Relaxed structures from a DFT study of Mo on Co's site in Co (Fm-3m)

They can include metastable forms and reference structures, such as a clean host or a free molecule. Learned potentials proposed many of the starting structures, and made any amorphous part.

A periodic cell (Co107Mo, net moment 179.6 μB), relaxed in RPBE:
108
Lattice="0 -10.6665 0 -10.6665 0 0 0 0 -10.6665" pbc="T T T"
Co -7.122 -8.889 -8.889
Co -3.545 -8.889 -8.889
Mo 0 -8.889 -8.889
Co -8.854 -7.077 -8.889
Co -5.333 -7.112 -8.889
Co -1.812 -7.077 -8.889
Co -7.102 -5.324 -8.889
Co -3.565 -5.324 -8.889
Co 0 -5.344 -8.889
Co -8.89 -3.555 -8.889
Co -5.333 -3.555 -8.889
Co -1.777 -3.555 -8.889
Co -7.102 -1.787 -8.889
Co -3.565 -1.787 -8.889
Co 0 -1.767 -8.889
Co -8.854 -0.034 -8.889
Co -5.333 0.001 -8.889
Co -1.812 -0.034 -8.889
Co -8.854 -8.889 -7.077
Co -5.333 -8.889 -7.112
Co -1.812 -8.889 -7.077
Co -7.108 -7.107 -7.107
Co -3.559 -7.107 -7.107
Co 0 -7.077 -7.077
Co -8.885 -5.33 -7.107
Co -5.333 -5.33 -7.11
Co -1.782 -5.33 -7.107
Co -7.108 -3.555 -7.11
Co -3.558 -3.555 -7.11
Co 0 -3.555 -7.112
Co -8.885 -1.781 -7.107
Co -5.333 -1.781 -7.11
Co -1.782 -1.781 -7.107
Co -7.108 -0.004 -7.107
Co -3.559 -0.004 -7.107
Co 0 -0.034 -7.077
Co -7.102 -8.889 -5.324
Co -3.565 -8.889 -5.324
Co 0 -8.889 -5.344
Co -8.885 -7.107 -5.33
Co -5.333 -7.11 -5.33
Co -1.782 -7.107 -5.33
Co -7.108 -5.33 -5.33
Co -3.558 -5.33 -5.33
Co 0 -5.324 -5.324
Co -8.888 -3.555 -5.33
Co -5.333 -3.555 -5.332
Co -1.779 -3.555 -5.33
Co -7.108 -1.781 -5.33
Co -3.558 -1.781 -5.33
Co 0 -1.787 -5.324
Co -8.885 -0.004 -5.33
Co -5.333 -0.001 -5.33
Co -1.782 -0.004 -5.33
Co -8.89 -8.889 -3.555
Co -5.333 -8.889 -3.555
Co -1.777 -8.889 -3.555
Co -7.108 -7.11 -3.555
Co -3.558 -7.11 -3.555
Co 0 -7.112 -3.555
Co -8.888 -5.33 -3.555
Co -5.333 -5.332 -3.555
Co -1.779 -5.33 -3.555
Co -7.109 -3.555 -3.555
Co -3.557 -3.555 -3.555
Co 0 -3.555 -3.555
Co -8.888 -1.781 -3.555
Co -5.333 -1.779 -3.555
Co -1.779 -1.781 -3.555
Co -7.108 -0.001 -3.555
Co -3.558 -0.001 -3.555
Co 0 0.001 -3.555
Co -7.102 -8.889 -1.787
Co -3.565 -8.889 -1.787
Co 0 -8.889 -1.767
Co -8.885 -7.107 -1.781
Co -5.333 -7.11 -1.781
Co -1.782 -7.107 -1.781
Co -7.108 -5.33 -1.781
Co -3.558 -5.33 -1.781
Co 0 -5.324 -1.787
Co -8.888 -3.555 -1.781
Co -5.333 -3.555 -1.779
Co -1.779 -3.555 -1.781
Co -7.108 -1.781 -1.781
Co -3.558 -1.781 -1.781
Co 0 -1.787 -1.787
Co -8.885 -0.004 -1.781
Co -5.333 -0.001 -1.781
Co -1.782 -0.004 -1.781
Co -8.854 -8.889 -0.034
Co -5.333 -8.889 0.001
Co -1.812 -8.889 -0.034
Co -7.108 -7.107 -0.004
Co -3.559 -7.107 -0.004
Co 0 -7.077 -0.034
Co -8.885 -5.33 -0.004
Co -5.333 -5.33 -0.001
Co -1.782 -5.33 -0.004
Co -7.108 -3.555 -0.001
Co -3.558 -3.555 -0.001
Co 0 -3.555 0.001
Co -8.885 -1.781 -0.004
Co -5.333 -1.781 -0.001
Co -1.782 -1.781 -0.004
Co -7.108 -0.004 -0.004
Co -3.559 -0.004 -0.004
Co 0 -0.034 -0.034

A periodic cell (Co107Mo, net moment 167.9 μB), relaxed in PBEsol:
108
Lattice="0 -10.3999 0 -10.3999 0 0 0 0 -10.3999" pbc="T T T"
Co -6.943 -8.667 -8.667
Co -3.457 -8.667 -8.667
Mo 0 -8.667 -8.667
Co -8.635 -6.902 -8.667
Co -5.2 -6.934 -8.667
Co -1.765 -6.902 -8.667
Co -6.924 -5.191 -8.667
Co -3.476 -5.191 -8.667
Co 0 -5.209 -8.667
Co -8.667 -3.467 -8.667
Co -5.2 -3.467 -8.667
Co -1.733 -3.467 -8.667
Co -6.924 -1.742 -8.667
Co -3.476 -1.742 -8.667
Co 0 -1.724 -8.667
Co -8.635 -0.031 -8.667
Co -5.2 0.001 -8.667
Co -1.765 -0.031 -8.667
Co -8.635 -8.667 -6.902
Co -5.2 -8.667 -6.934
Co -1.765 -8.667 -6.902
Co -6.929 -6.93 -6.93
Co -3.471 -6.93 -6.93
Co 0 -6.902 -6.902
Co -8.663 -5.196 -6.93
Co -5.2 -5.198 -6.932
Co -1.737 -5.196 -6.93
Co -6.932 -3.467 -6.932
Co -3.468 -3.467 -6.932
Co 0 -3.467 -6.934
Co -8.663 -1.737 -6.93
Co -5.2 -1.735 -6.932
Co -1.737 -1.737 -6.93
Co -6.929 -0.004 -6.93
Co -3.471 -0.004 -6.93
Co 0 -0.031 -6.902
Co -6.924 -8.667 -5.191
Co -3.476 -8.667 -5.191
Co 0 -8.667 -5.209
Co -8.663 -6.93 -5.196
Co -5.2 -6.932 -5.198
Co -1.737 -6.93 -5.196
Co -6.931 -5.198 -5.198
Co -3.469 -5.198 -5.198
Co 0 -5.191 -5.191
Co -8.665 -3.467 -5.198
Co -5.2 -3.467 -5.199
Co -1.735 -3.467 -5.198
Co -6.931 -1.735 -5.198
Co -3.469 -1.735 -5.198
Co 0 -1.742 -5.191
Co -8.663 -0.004 -5.196
Co -5.2 -0.001 -5.198
Co -1.737 -0.004 -5.196
Co -8.667 -8.667 -3.467
Co -5.2 -8.667 -3.467
Co -1.733 -8.667 -3.467
Co -6.932 -6.932 -3.467
Co -3.468 -6.932 -3.467
Co 0 -6.934 -3.467
Co -8.665 -5.198 -3.467
Co -5.2 -5.199 -3.467
Co -1.735 -5.198 -3.467
Co -6.932 -3.467 -3.467
Co -3.468 -3.467 -3.467
Co 0 -3.467 -3.467
Co -8.665 -1.735 -3.467
Co -5.2 -1.735 -3.467
Co -1.735 -1.735 -3.467
Co -6.932 -0.001 -3.467
Co -3.468 -0.001 -3.467
Co 0 0.001 -3.467
Co -6.924 -8.667 -1.742
Co -3.476 -8.667 -1.742
Co 0 -8.667 -1.724
Co -8.663 -6.93 -1.737
Co -5.2 -6.932 -1.735
Co -1.737 -6.93 -1.737
Co -6.931 -5.198 -1.735
Co -3.469 -5.198 -1.735
Co 0 -5.191 -1.742
Co -8.665 -3.467 -1.735
Co -5.2 -3.467 -1.735
Co -1.735 -3.467 -1.735
Co -6.931 -1.735 -1.735
Co -3.469 -1.735 -1.735
Co 0 -1.742 -1.742
Co -8.663 -0.004 -1.737
Co -5.2 -0.001 -1.735
Co -1.737 -0.004 -1.737
Co -8.635 -8.667 -0.031
Co -5.2 -8.667 0.001
Co -1.765 -8.667 -0.031
Co -6.929 -6.93 -0.004
Co -3.471 -6.93 -0.004
Co 0 -6.902 -0.031
Co -8.663 -5.196 -0.004
Co -5.2 -5.198 -0.001
Co -1.737 -5.196 -0.004
Co -6.932 -3.467 -0.001
Co -3.468 -3.467 -0.001
Co 0 -3.467 0.001
Co -8.663 -1.737 -0.004
Co -5.2 -1.735 -0.001
Co -1.737 -1.737 -0.004
Co -6.929 -0.004 -0.004
Co -3.471 -0.004 -0.004
Co 0 -0.031 -0.031
